Relaxed structures from a DFT study of Ru at the Σ13 (510)[001] symmetric tilt grain boundary in fcc Cu

They can include metastable forms and reference structures, such as a clean host or a free molecule. Learned potentials proposed many of the starting structures, and made any amorphous part.

A periodic cell (Cu203Ru, net moment 1.5 μB), relaxed in r2SCAN with the first 36 atoms held:
204
Lattice="10.727 0 0 0 9.1162 0 0 0 24.288" pbc="T T T"
Cu 2.682 0.606 0
Cu 6.257 0.606 0
Cu 9.833 0.606 0
Cu 0.894 4.289 0
Cu 4.47 4.289 0
Cu 8.045 4.289 0
Cu 2.682 6.128 0
Cu 6.257 6.128 0
Cu 9.833 6.128 0
Cu 0.894 7.963 0
Cu 4.47 7.963 0
Cu 8.045 7.963 0
Cu 2.682 2.718 1.156
Cu 6.257 2.718 1.156
Cu 9.833 2.718 1.156
Cu 0.894 0.916 1.518
Cu 4.47 0.916 1.518
Cu 8.045 0.916 1.518
Cu 2.682 8.123 1.769
Cu 6.257 8.123 1.769
Cu 9.833 8.123 1.769
Cu 0.894 6.397 1.901
Cu 4.47 6.397 1.901
Cu 8.045 6.397 1.901
Cu 0.894 6.397 22.387
Cu 4.47 6.397 22.387
Cu 8.045 6.397 22.387
Cu 2.682 8.123 22.519
Cu 6.257 8.123 22.519
Cu 9.833 8.123 22.519
Cu 0.894 0.916 22.77
Cu 4.47 0.916 22.77
Cu 8.045 0.916 22.77
Cu 2.682 2.718 23.132
Cu 6.257 2.718 23.132
Cu 9.833 2.718 23.132
Cu 2.682 4.811 2.247
Cu 6.258 4.81 2.246
Cu 9.834 4.81 2.245
Cu 0.896 3.08 2.746
Cu 4.469 3.08 2.746
Cu 8.046 3.079 2.748
Cu 2.683 1.213 3.154
Cu 6.257 1.214 3.154
Cu 9.836 1.214 3.154
Cu 0.897 8.515 3.488
Cu 4.47 8.515 3.488
Cu 8.047 8.515 3.488
Cu 2.683 6.788 3.813
Cu 6.258 6.787 3.81
Cu 9.835 6.787 3.81
Cu 0.897 5.116 4.113
Cu 4.47 5.117 4.113
Cu 8.047 5.117 4.113
Cu 2.684 3.382 4.452
Cu 6.258 3.383 4.451
Cu 9.838 3.383 4.45
Cu 0.899 1.589 4.828
Cu 4.47 1.589 4.828
Cu 8.048 1.587 4.825
Cu 2.686 8.916 5.218
Cu 6.259 8.915 5.213
Cu 9.839 8.915 5.213
Cu 0.9 7.158 5.595
Cu 4.471 7.157 5.595
Cu 8.049 7.159 5.592
Cu 2.686 5.419 5.931
Cu 6.258 5.42 5.925
Cu 9.841 5.42 5.925
Cu 0.901 3.695 6.228
Cu 4.472 3.695 6.228
Cu 8.05 3.692 6.221
Cu 6.261 1.956 6.549
Cu 9.839 1.956 6.55
Cu 2.687 1.958 6.56
Cu 0.902 0.201 6.932
Cu 4.472 0.201 6.932
Cu 8.051 0.199 6.928
Cu 2.687 7.521 7.329
Cu 6.26 7.526 7.314
Cu 9.843 7.526 7.314
Cu 0.907 5.731 7.708
Cu 4.469 5.731 7.706
Cu 8.052 5.729 7.688
Cu 2.688 3.998 8.049
Cu 6.259 3.997 8.036
Cu 9.844 3.997 8.038
Cu 0.902 2.329 8.34
Cu 4.476 2.329 8.34
Cu 8.053 2.328 8.332
Cu 6.265 0.6 8.65
Cu 2.689 0.6 8.666
Cu 9.84 0.601 8.65
Cu 0.902 7.905 8.991
Cu 4.476 7.904 8.991
Cu 8.053 7.896 8.981
Cu 2.689 6.023 9.44
Cu 6.27 6.037 9.39
Cu 9.833 6.037 9.391
Cu 0.9 4.304 9.93
Cu 4.481 4.304 9.93
Cu 8.053 4.302 9.897
Cu 6.27 2.708 10.239
Cu 9.837 2.709 10.239
Cu 2.692 2.721 10.261
Cu 0.901 0.988 10.374
Cu 4.481 0.987 10.373
Cu 8.054 0.985 10.37
Cu 2.69 8.195 10.643
Cu 6.274 8.203 10.619
Cu 9.834 8.203 10.618
Cu 0.872 6.419 10.988
Cu 4.507 6.42 10.988
Cu 8.051 6.392 10.989
Cu 2.69 1.143 12.149
Cu 6.28 1.142 12.147
Cu 9.829 1.143 12.147
Cu 0.879 2.948 12.147
Cu 4.505 2.946 12.146
Cu 8.053 2.98 12.145
Ru 2.692 4.849 12.139
Cu 6.265 4.814 12.141
Cu 9.84 4.812 12.135
Cu 0.89 8.52 12.149
Cu 4.49 8.52 12.148
Cu 8.055 8.5 12.148
Cu 0.874 6.417 13.302
Cu 4.505 6.419 13.302
Cu 8.055 6.392 13.302
Cu 2.691 8.195 13.654
Cu 6.275 8.2 13.675
Cu 9.834 8.201 13.677
Cu 0.9 0.987 13.921
Cu 4.482 0.986 13.922
Cu 8.054 0.984 13.924
Cu 2.692 2.722 14.032
Cu 6.272 2.71 14.051
Cu 9.837 2.711 14.05
Cu 0.901 4.303 14.36
Cu 4.484 4.304 14.357
Cu 8.055 4.303 14.393
Cu 2.69 6.02 14.852
Cu 6.271 6.035 14.9
Cu 9.836 6.035 14.902
Cu 0.902 7.903 15.301
Cu 4.478 7.902 15.3
Cu 8.053 7.895 15.311
Cu 2.689 0.601 15.626
Cu 6.266 0.6 15.642
Cu 9.84 0.601 15.642
Cu 0.902 2.331 15.952
Cu 4.476 2.331 15.952
Cu 8.052 2.329 15.959
Cu 2.69 3.998 16.244
Cu 6.261 3.996 16.254
Cu 9.845 3.995 16.255
Cu 0.908 5.73 16.584
Cu 4.469 5.73 16.584
Cu 8.052 5.728 16.602
Cu 2.689 7.52 16.959
Cu 6.261 7.525 16.975
Cu 9.844 7.526 16.975
Cu 0.902 0.201 17.359
Cu 4.473 0.2 17.359
Cu 8.051 0.2 17.363
Cu 2.687 1.957 17.732
Cu 6.261 1.955 17.742
Cu 9.84 1.954 17.742
Cu 0.901 3.694 18.065
Cu 4.473 3.693 18.065
Cu 8.05 3.691 18.071
Cu 2.687 5.42 18.358
Cu 6.259 5.42 18.363
Cu 9.842 5.421 18.363
Cu 0.901 7.158 18.694
Cu 4.472 7.158 18.694
Cu 8.049 7.159 18.697
Cu 2.685 8.914 19.072
Cu 6.259 8.913 19.077
Cu 9.839 8.913 19.078
Cu 0.898 1.588 19.464
Cu 4.47 1.588 19.463
Cu 8.048 1.586 19.467
Cu 2.684 3.381 19.837
Cu 6.258 3.382 19.838
Cu 9.838 3.382 19.838
Cu 0.897 5.117 20.176
Cu 4.47 5.117 20.176
Cu 8.047 5.118 20.174
Cu 2.684 6.787 20.476
Cu 6.259 6.786 20.479
Cu 9.836 6.786 20.479
Cu 0.897 8.514 20.801
Cu 4.47 8.514 20.801
Cu 8.047 8.514 20.802
Cu 2.683 1.212 21.135
Cu 6.257 1.213 21.135
Cu 9.835 1.213 21.135
Cu 0.895 3.079 21.542
Cu 4.47 3.08 21.542
Cu 8.046 3.079 21.539
Cu 2.681 4.81 22.043
Cu 6.257 4.809 22.043
Cu 9.832 4.81 22.043

A periodic cell (Cu203Ru, net moment 0.8 μB), relaxed in r2SCAN with the first 36 atoms held:
204
Lattice="10.727 0 0 0 9.1162 0 0 0 24.288" pbc="T T T"
Cu 2.682 0.606 0
Cu 6.257 0.606 0
Cu 9.833 0.606 0
Cu 0.894 4.289 0
Cu 4.47 4.289 0
Cu 8.045 4.289 0
Cu 2.682 6.128 0
Cu 6.257 6.128 0
Cu 9.833 6.128 0
Cu 0.894 7.963 0
Cu 4.47 7.963 0
Cu 8.045 7.963 0
Cu 2.682 2.718 1.156
Cu 6.257 2.718 1.156
Cu 9.833 2.718 1.156
Cu 0.894 0.916 1.518
Cu 4.47 0.916 1.518
Cu 8.045 0.916 1.518
Cu 2.682 8.123 1.769
Cu 6.257 8.123 1.769
Cu 9.833 8.123 1.769
Cu 0.894 6.397 1.901
Cu 4.47 6.397 1.901
Cu 8.045 6.397 1.901
Cu 0.894 6.397 22.387
Cu 4.47 6.397 22.387
Cu 8.045 6.397 22.387
Cu 2.682 8.123 22.519
Cu 6.257 8.123 22.519
Cu 9.833 8.123 22.519
Cu 0.894 0.916 22.77
Cu 4.47 0.916 22.77
Cu 8.045 0.916 22.77
Cu 2.682 2.718 23.132
Cu 6.257 2.718 23.132
Cu 9.833 2.718 23.132
Cu 2.681 4.81 2.243
Cu 6.258 4.811 2.244
Cu 9.834 4.81 2.243
Cu 0.895 3.079 2.748
Cu 4.47 3.08 2.745
Cu 8.047 3.08 2.745
Cu 2.682 1.214 3.153
Cu 6.258 1.214 3.155
Cu 9.835 1.214 3.153
Cu 0.896 8.516 3.484
Cu 4.471 8.514 3.486
Cu 8.047 8.515 3.486
Cu 2.682 6.787 3.806
Cu 6.259 6.788 3.808
Cu 9.835 6.786 3.805
Cu 0.896 5.117 4.113
Cu 4.471 5.118 4.109
Cu 8.047 5.117 4.11
Cu 2.684 3.381 4.448
Cu 6.26 3.381 4.445
Cu 9.836 3.381 4.448
Cu 0.897 1.584 4.828
Cu 4.47 1.587 4.826
Cu 8.05 1.587 4.825
Cu 2.684 8.915 5.211
Cu 6.261 8.917 5.211
Cu 9.838 8.915 5.211
Cu 0.898 7.162 5.589
Cu 4.472 7.161 5.59
Cu 8.05 7.161 5.59
Cu 2.686 5.421 5.918
Cu 6.261 5.422 5.919
Cu 9.836 5.421 5.919
Cu 0.898 3.691 6.22
Cu 4.475 3.692 6.216
Cu 8.049 3.692 6.216
Cu 6.263 1.955 6.547
Cu 2.685 1.954 6.553
Cu 9.838 1.954 6.553
Cu 0.899 0.197 6.937
Cu 4.473 0.201 6.929
Cu 8.052 0.2 6.93
Cu 2.686 7.527 7.315
Cu 6.263 7.53 7.311
Cu 9.84 7.528 7.314
Cu 0.899 5.736 7.688
Cu 4.475 5.732 7.689
Cu 8.051 5.734 7.689
Cu 2.69 3.998 8.022
Cu 6.264 3.997 8.028
Cu 9.836 3.999 8.023
Cu 0.899 2.323 8.332
Cu 4.477 2.328 8.333
Cu 8.053 2.328 8.335
Cu 2.687 0.594 8.658
Cu 6.265 0.603 8.651
Cu 9.841 0.595 8.659
Cu 0.9 7.897 8.999
Cu 4.476 7.9 8.985
Cu 8.054 7.902 8.985
Cu 2.694 6.038 9.395
Cu 6.263 6.041 9.384
Cu 9.833 6.04 9.394
Cu 0.901 4.314 9.864
Cu 4.483 4.308 9.895
Cu 8.045 4.308 9.897
Cu 2.697 2.717 10.23
Cu 6.265 2.714 10.242
Cu 9.833 2.718 10.233
Cu 0.903 0.988 10.381
Cu 4.477 0.989 10.373
Cu 8.055 0.99 10.374
Cu 2.692 8.19 10.633
Cu 6.266 8.211 10.617
Cu 9.837 8.191 10.634
Cu 0.9 6.38 10.992
Cu 4.495 6.403 10.987
Cu 8.032 6.404 10.986
Cu 2.699 1.141 12.147
Cu 9.835 1.141 12.149
Cu 6.264 1.152 12.147
Ru 0.902 3.015 12.147
Cu 4.479 2.979 12.144
Cu 8.051 2.976 12.146
Cu 6.266 4.812 12.139
Cu 9.783 4.849 12.131
Cu 2.742 4.852 12.141
Cu 0.902 8.496 12.149
Cu 4.486 8.509 12.147
Cu 8.045 8.51 12.148
Cu 0.901 6.379 13.302
Cu 4.497 6.402 13.303
Cu 8.034 6.401 13.302
Cu 2.695 8.187 13.661
Cu 6.266 8.208 13.677
Cu 9.837 8.187 13.662
Cu 0.904 0.987 13.915
Cu 4.477 0.988 13.919
Cu 8.053 0.989 13.92
Cu 6.265 2.716 14.047
Cu 2.699 2.717 14.058
Cu 9.835 2.715 14.062
Cu 0.903 4.312 14.426
Cu 4.484 4.308 14.395
Cu 8.049 4.307 14.394
Cu 2.697 6.036 14.897
Cu 6.266 6.038 14.907
Cu 9.835 6.036 14.897
Cu 0.902 7.896 15.294
Cu 4.477 7.898 15.306
Cu 8.053 7.899 15.307
Cu 2.689 0.594 15.633
Cu 6.264 0.602 15.639
Cu 9.841 0.593 15.634
Cu 0.902 2.325 15.961
Cu 4.477 2.329 15.957
Cu 8.052 2.328 15.958
Cu 2.692 3.997 16.267
Cu 6.265 3.995 16.264
Cu 9.838 3.997 16.268
Cu 0.9 5.734 16.602
Cu 4.477 5.731 16.602
Cu 8.052 5.732 16.603
Cu 2.688 7.524 16.975
Cu 6.264 7.529 16.978
Cu 9.841 7.525 16.975
Cu 0.9 0.198 17.355
Cu 4.474 0.201 17.361
Cu 8.052 0.2 17.36
Cu 2.687 1.953 17.738
Cu 6.263 1.953 17.744
Cu 9.839 1.952 17.737
Cu 0.899 3.691 18.073
Cu 4.475 3.691 18.075
Cu 8.049 3.69 18.076
Cu 2.687 5.42 18.37
Cu 6.262 5.421 18.369
Cu 9.837 5.421 18.37
Cu 0.898 7.162 18.7
Cu 4.473 7.161 18.7
Cu 8.051 7.161 18.7
Cu 2.684 8.913 19.078
Cu 6.261 8.914 19.078
Cu 9.837 8.913 19.078
Cu 0.896 1.584 19.464
Cu 4.47 1.585 19.465
Cu 8.051 1.585 19.465
Cu 2.684 3.38 19.843
Cu 6.26 3.38 19.843
Cu 9.836 3.38 19.842
Cu 0.895 5.118 20.177
Cu 4.471 5.118 20.179
Cu 8.047 5.118 20.179
Cu 2.683 6.785 20.482
Cu 6.26 6.787 20.481
Cu 9.835 6.786 20.482
Cu 0.895 8.514 20.804
Cu 4.471 8.514 20.803
Cu 8.047 8.514 20.804
Cu 2.682 1.212 21.137
Cu 6.259 1.213 21.134
Cu 9.835 1.212 21.137
Cu 0.895 3.079 21.542
Cu 4.47 3.079 21.543
Cu 8.046 3.079 21.543
Cu 2.681 4.81 22.047
Cu 6.257 4.81 22.045
Cu 9.833 4.81 22.046

A periodic cell (Cu203Ru), relaxed in r2SCAN with the first 36 atoms held:
204
Lattice="10.727 0 0 0 9.1162 0 0 0 24.288" pbc="T T T"
Cu 2.682 0.606 0
Cu 6.257 0.606 0
Cu 9.833 0.606 0
Cu 0.894 4.289 0
Cu 4.47 4.289 0
Cu 8.045 4.289 0
Cu 2.682 6.128 0
Cu 6.257 6.128 0
Cu 9.833 6.128 0
Cu 0.894 7.963 0
Cu 4.47 7.963 0
Cu 8.045 7.963 0
Cu 2.682 2.718 1.156
Cu 6.257 2.718 1.156
Cu 9.833 2.718 1.156
Cu 0.894 0.916 1.518
Cu 4.47 0.916 1.518
Cu 8.045 0.916 1.518
Cu 2.682 8.123 1.769
Cu 6.257 8.123 1.769
Cu 9.833 8.123 1.769
Cu 0.894 6.397 1.901
Cu 4.47 6.397 1.901
Cu 8.045 6.397 1.901
Cu 0.894 6.397 22.387
Cu 4.47 6.397 22.387
Cu 8.045 6.397 22.387
Cu 2.682 8.123 22.519
Cu 6.257 8.123 22.519
Cu 9.833 8.123 22.519
Cu 0.894 0.916 22.77
Cu 4.47 0.916 22.77
Cu 8.045 0.916 22.77
Cu 2.682 2.718 23.132
Cu 6.257 2.718 23.132
Cu 9.833 2.718 23.132
Cu 2.682 4.81 2.243
Cu 6.258 4.809 2.242
Cu 9.834 4.81 2.243
Cu 0.895 3.079 2.747
Cu 4.469 3.08 2.745
Cu 8.048 3.081 2.744
Cu 2.683 1.216 3.151
Cu 6.259 1.214 3.15
Cu 9.834 1.216 3.151
Cu 0.896 8.517 3.484
Cu 4.472 8.514 3.484
Cu 8.046 8.514 3.484
Cu 2.684 6.785 3.807
Cu 6.258 6.785 3.805
Cu 9.834 6.785 3.807
Cu 0.896 5.113 4.113
Cu 4.472 5.115 4.111
Cu 8.047 5.116 4.111
Cu 6.261 3.382 4.445
Cu 2.684 3.383 4.451
Cu 9.835 3.383 4.451
Cu 0.897 1.587 4.825
Cu 4.476 1.589 4.82
Cu 8.046 1.588 4.821
Cu 2.69 8.916 5.206
Cu 6.261 8.914 5.207
Cu 9.834 8.917 5.205
Cu 0.898 7.157 5.583
Cu 4.475 7.157 5.586
Cu 8.048 7.157 5.586
Cu 2.686 5.419 5.922
Cu 6.262 5.419 5.921
Cu 9.837 5.42 5.924
Cu 0.897 3.69 6.223
Cu 4.475 3.693 6.223
Cu 8.05 3.693 6.225
Cu 2.694 1.954 6.545
Cu 6.263 1.957 6.547
Cu 9.832 1.953 6.545
Cu 0.899 0.195 6.916
Cu 4.48 0.199 6.922
Cu 8.046 0.2 6.922
Cu 2.691 7.532 7.307
Cu 6.263 7.521 7.311
Cu 9.835 7.533 7.306
Cu 0.9 5.743 7.688
Cu 4.475 5.732 7.693
Cu 8.052 5.732 7.693
Cu 2.686 3.996 8.041
Cu 6.264 3.999 8.034
Cu 9.842 3.994 8.042
Cu 0.904 2.298 8.31
Cu 4.485 2.323 8.337
Cu 8.045 2.323 8.336
Cu 2.698 0.593 8.65
Cu 6.265 0.594 8.649
Cu 9.831 0.595 8.65
Cu 0.901 7.926 8.979
Cu 4.482 7.902 8.985
Cu 8.048 7.904 8.985
Cu 6.264 6.034 9.4
Cu 2.696 6.07 9.391
Cu 9.829 6.071 9.389
Ru 0.901 4.3 9.936
Cu 4.474 4.313 9.902
Cu 8.056 4.311 9.902
Cu 2.74 2.671 10.24
Cu 6.264 2.722 10.247
Cu 9.792 2.669 10.24
Cu 0.903 1.002 10.378
Cu 4.505 0.971 10.381
Cu 8.026 0.972 10.381
Cu 2.693 8.224 10.634
Cu 6.266 8.191 10.636
Cu 9.837 8.228 10.633
Cu 4.476 6.408 10.988
Cu 8.053 6.407 10.988
Cu 0.896 6.478 10.988
Cu 2.664 4.817 12.014
Cu 9.869 4.817 12.026
Cu 6.264 4.838 12.117
Cu 2.706 1.149 12.163
Cu 6.266 1.154 12.161
Cu 9.825 1.151 12.164
Cu 0.902 2.95 12.165
Cu 4.483 2.995 12.155
Cu 8.048 2.996 12.156
Cu 0.902 8.542 12.168
Cu 4.483 8.505 12.164
Cu 8.048 8.505 12.164
Cu 0.906 6.387 13.296
Cu 4.463 6.379 13.299
Cu 8.067 6.38 13.3
Cu 2.69 8.194 13.672
Cu 6.266 8.187 13.675
Cu 9.843 8.193 13.672
Cu 0.903 0.999 13.939
Cu 4.482 0.992 13.928
Cu 8.049 0.991 13.928
Cu 2.691 2.713 14.066
Cu 6.266 2.723 14.055
Cu 9.84 2.713 14.067
Cu 0.904 4.302 14.405
Cu 4.476 4.302 14.402
Cu 8.058 4.302 14.402
Cu 2.686 6.034 14.904
Cu 6.265 6.029 14.891
Cu 9.847 6.034 14.901
Cu 0.902 7.893 15.301
Cu 4.476 7.893 15.301
Cu 8.054 7.894 15.302
Cu 2.692 0.594 15.642
Cu 6.265 0.596 15.64
Cu 9.837 0.594 15.642
Cu 0.9 2.329 15.97
Cu 4.478 2.326 15.965
Cu 8.05 2.326 15.966
Cu 2.691 3.996 16.266
Cu 6.265 3.997 16.264
Cu 9.839 3.996 16.265
Cu 0.901 5.729 16.605
Cu 4.477 5.732 16.601
Cu 8.052 5.732 16.599
Cu 2.689 7.525 16.978
Cu 6.264 7.524 16.972
Cu 9.84 7.525 16.977
Cu 0.899 0.197 17.358
Cu 4.477 0.197 17.362
Cu 8.049 0.198 17.363
Cu 2.687 1.952 17.744
Cu 6.262 1.952 17.745
Cu 9.837 1.952 17.744
Cu 0.898 3.691 18.079
Cu 4.475 3.692 18.075
Cu 8.049 3.692 18.075
Cu 2.687 5.42 18.371
Cu 6.262 5.421 18.369
Cu 9.838 5.42 18.37
Cu 0.898 7.16 18.699
Cu 4.474 7.159 18.7
Cu 8.049 7.159 18.699
Cu 2.685 8.913 19.08
Cu 6.261 8.911 19.078
Cu 9.836 8.912 19.08
Cu 0.896 1.583 19.467
Cu 4.472 1.585 19.467
Cu 8.047 1.585 19.467
Cu 2.684 3.38 19.843
Cu 6.259 3.38 19.842
Cu 9.835 3.38 19.843
Cu 0.896 5.119 20.18
Cu 4.472 5.117 20.179
Cu 8.046 5.117 20.179
Cu 2.685 6.786 20.482
Cu 6.26 6.786 20.482
Cu 9.834 6.785 20.482
Cu 0.895 8.513 20.804
Cu 4.472 8.514 20.803
Cu 8.046 8.514 20.803
Cu 2.683 1.212 21.137
Cu 6.258 1.212 21.136
Cu 9.833 1.213 21.137
Cu 0.895 3.08 21.542
Cu 4.47 3.079 21.543
Cu 8.045 3.079 21.543
Cu 2.682 4.81 22.045
Cu 6.257 4.81 22.046
Cu 9.832 4.81 22.046

A periodic cell (Cu203Ru), relaxed in r2SCAN with the first 36 atoms held:
204
Lattice="10.727 0 0 0 9.1162 0 0 0 24.288" pbc="T T T"
Cu 2.682 0.606 0
Cu 6.257 0.606 0
Cu 9.833 0.606 0
Cu 0.894 4.289 0
Cu 4.47 4.289 0
Cu 8.045 4.289 0
Cu 2.682 6.128 0
Cu 6.257 6.128 0
Cu 9.833 6.128 0
Cu 0.894 7.963 0
Cu 4.47 7.963 0
Cu 8.045 7.963 0
Cu 2.682 2.718 1.156
Cu 6.257 2.718 1.156
Cu 9.833 2.718 1.156
Cu 0.894 0.916 1.518
Cu 4.47 0.916 1.518
Cu 8.045 0.916 1.518
Cu 2.682 8.123 1.769
Cu 6.257 8.123 1.769
Cu 9.833 8.123 1.769
Cu 0.894 6.397 1.901
Cu 4.47 6.397 1.901
Cu 8.045 6.397 1.901
Cu 0.894 6.397 22.387
Cu 4.47 6.397 22.387
Cu 8.045 6.397 22.387
Cu 2.682 8.123 22.519
Cu 6.257 8.123 22.519
Cu 9.833 8.123 22.519
Cu 0.894 0.916 22.77
Cu 4.47 0.916 22.77
Cu 8.045 0.916 22.77
Cu 2.682 2.718 23.132
Cu 6.257 2.718 23.132
Cu 9.833 2.718 23.132
Cu 2.682 4.81 2.249
Cu 6.257 4.81 2.243
Cu 9.834 4.81 2.244
Cu 0.896 3.078 2.746
Cu 4.47 3.078 2.746
Cu 8.046 3.079 2.744
Cu 2.683 1.211 3.155
Cu 6.255 1.213 3.153
Cu 9.838 1.213 3.152
Cu 0.897 8.514 3.486
Cu 4.47 8.515 3.486
Cu 8.047 8.516 3.485
Cu 2.684 6.791 3.808
Cu 6.257 6.788 3.806
Cu 9.836 6.788 3.807
Cu 0.896 5.116 4.109
Cu 4.472 5.115 4.109
Cu 8.047 5.117 4.108
Cu 6.259 3.379 4.445
Cu 9.836 3.38 4.445
Cu 2.684 3.378 4.451
Cu 0.899 1.586 4.829
Cu 4.47 1.586 4.829
Cu 8.049 1.585 4.821
Cu 2.685 8.915 5.22
Cu 6.258 8.917 5.209
Cu 9.84 8.916 5.21
Cu 0.9 7.16 5.592
Cu 4.472 7.159 5.59
Cu 8.049 7.161 5.582
Cu 2.685 5.423 5.915
Cu 6.26 5.419 5.915
Cu 9.839 5.42 5.915
Cu 0.895 3.691 6.218
Cu 4.476 3.691 6.216
Cu 8.05 3.688 6.213
Cu 6.262 1.953 6.55
Cu 2.685 1.954 6.559
Cu 9.838 1.952 6.551
Cu 0.903 0.197 6.935
Cu 4.471 0.196 6.934
Cu 8.051 0.198 6.925
Cu 2.686 7.519 7.329
Cu 6.263 7.528 7.306
Cu 9.839 7.53 7.306
Cu 0.896 5.735 7.693
Cu 4.479 5.734 7.692
Cu 8.052 5.733 7.673
Cu 2.688 4.015 8.008
Cu 6.276 3.996 8.024
Cu 9.828 3.996 8.026
Cu 0.896 2.328 8.34
Cu 4.482 2.328 8.339
Cu 8.052 2.317 8.335
Cu 2.691 0.594 8.672
Cu 6.264 0.591 8.652
Cu 9.841 0.592 8.652
Cu 0.899 7.89 8.993
Cu 4.477 7.888 8.992
Cu 8.052 7.904 8.984
Cu 2.687 6.008 9.432
Cu 6.29 6.054 9.376
Cu 9.811 6.054 9.379
Cu 0.828 4.335 9.888
Cu 4.547 4.336 9.882
Cu 8.053 4.301 9.897
Ru 2.69 2.747 10.245
Cu 6.275 2.7 10.244
Cu 9.829 2.696 10.243
Cu 0.885 0.958 10.384
Cu 4.497 0.958 10.383
Cu 8.052 0.978 10.38
Cu 2.689 8.173 10.64
Cu 6.273 8.197 10.632
Cu 9.832 8.199 10.633
Cu 0.864 6.404 10.992
Cu 4.512 6.4 10.993
Cu 8.049 6.386 11.002
Cu 2.685 4.806 12.045
Cu 8.052 2.976 12.147
Cu 2.69 1.122 12.168
Cu 6.267 1.142 12.156
Cu 9.838 1.143 12.157
Cu 0.89 2.973 12.155
Cu 4.49 2.975 12.152
Cu 6.274 4.82 12.203
Cu 9.83 4.819 12.181
Cu 0.898 8.496 12.162
Cu 4.481 8.494 12.161
Cu 8.052 8.503 12.158
Cu 0.924 6.383 13.306
Cu 4.455 6.384 13.308
Cu 8.056 6.397 13.314
Cu 2.69 8.184 13.68
Cu 6.266 8.188 13.676
Cu 9.841 8.189 13.676
Cu 0.9 0.986 13.925
Cu 4.479 0.986 13.924
Cu 8.052 0.987 13.924
Cu 2.691 2.72 14.047
Cu 6.269 2.715 14.052
Cu 9.838 2.715 14.053
Cu 0.9 4.298 14.407
Cu 4.482 4.298 14.405
Cu 8.055 4.302 14.395
Cu 2.689 6.024 14.914
Cu 6.26 6.027 14.891
Cu 9.848 6.029 14.894
Cu 0.899 7.896 15.308
Cu 4.479 7.896 15.308
Cu 8.053 7.897 15.308
Cu 2.688 0.597 15.634
Cu 6.265 0.597 15.638
Cu 9.839 0.596 15.638
Cu 0.901 2.324 15.959
Cu 4.477 2.325 15.959
Cu 8.052 2.326 15.961
Cu 2.689 3.986 16.266
Cu 6.267 3.993 16.267
Cu 9.838 3.993 16.267
Cu 0.898 5.728 16.605
Cu 4.479 5.728 16.603
Cu 8.052 5.729 16.595
Cu 2.688 7.526 16.975
Cu 6.264 7.523 16.975
Cu 9.839 7.524 16.975
Cu 0.898 0.199 17.364
Cu 4.476 0.198 17.364
Cu 8.05 0.198 17.362
Cu 2.687 1.947 17.744
Cu 6.261 1.951 17.741
Cu 9.839 1.951 17.741
Cu 0.898 3.689 18.075
Cu 4.474 3.689 18.076
Cu 8.05 3.689 18.076
Cu 2.687 5.419 18.367
Cu 6.263 5.42 18.369
Cu 9.836 5.42 18.369
Cu 0.897 7.157 18.701
Cu 4.473 7.158 18.701
Cu 8.049 7.158 18.699
Cu 2.684 8.91 19.079
Cu 6.261 8.911 19.079
Cu 9.835 8.911 19.079
Cu 0.896 1.585 19.468
Cu 4.472 1.585 19.469
Cu 8.047 1.584 19.464
Cu 2.684 3.379 19.842
Cu 6.26 3.379 19.843
Cu 9.835 3.379 19.843
Cu 0.895 5.116 20.179
Cu 4.472 5.116 20.18
Cu 8.047 5.117 20.18
Cu 2.684 6.784 20.481
Cu 6.26 6.785 20.482
Cu 9.835 6.785 20.482
Cu 0.895 8.513 20.803
Cu 4.471 8.513 20.803
Cu 8.046 8.512 20.805
Cu 2.683 1.211 21.137
Cu 6.259 1.212 21.136
Cu 9.833 1.212 21.136
Cu 0.894 3.08 21.546
Cu 4.47 3.08 21.546
Cu 8.046 3.079 21.543
Cu 2.681 4.81 22.044
Cu 6.257 4.81 22.047
Cu 9.832 4.81 22.046
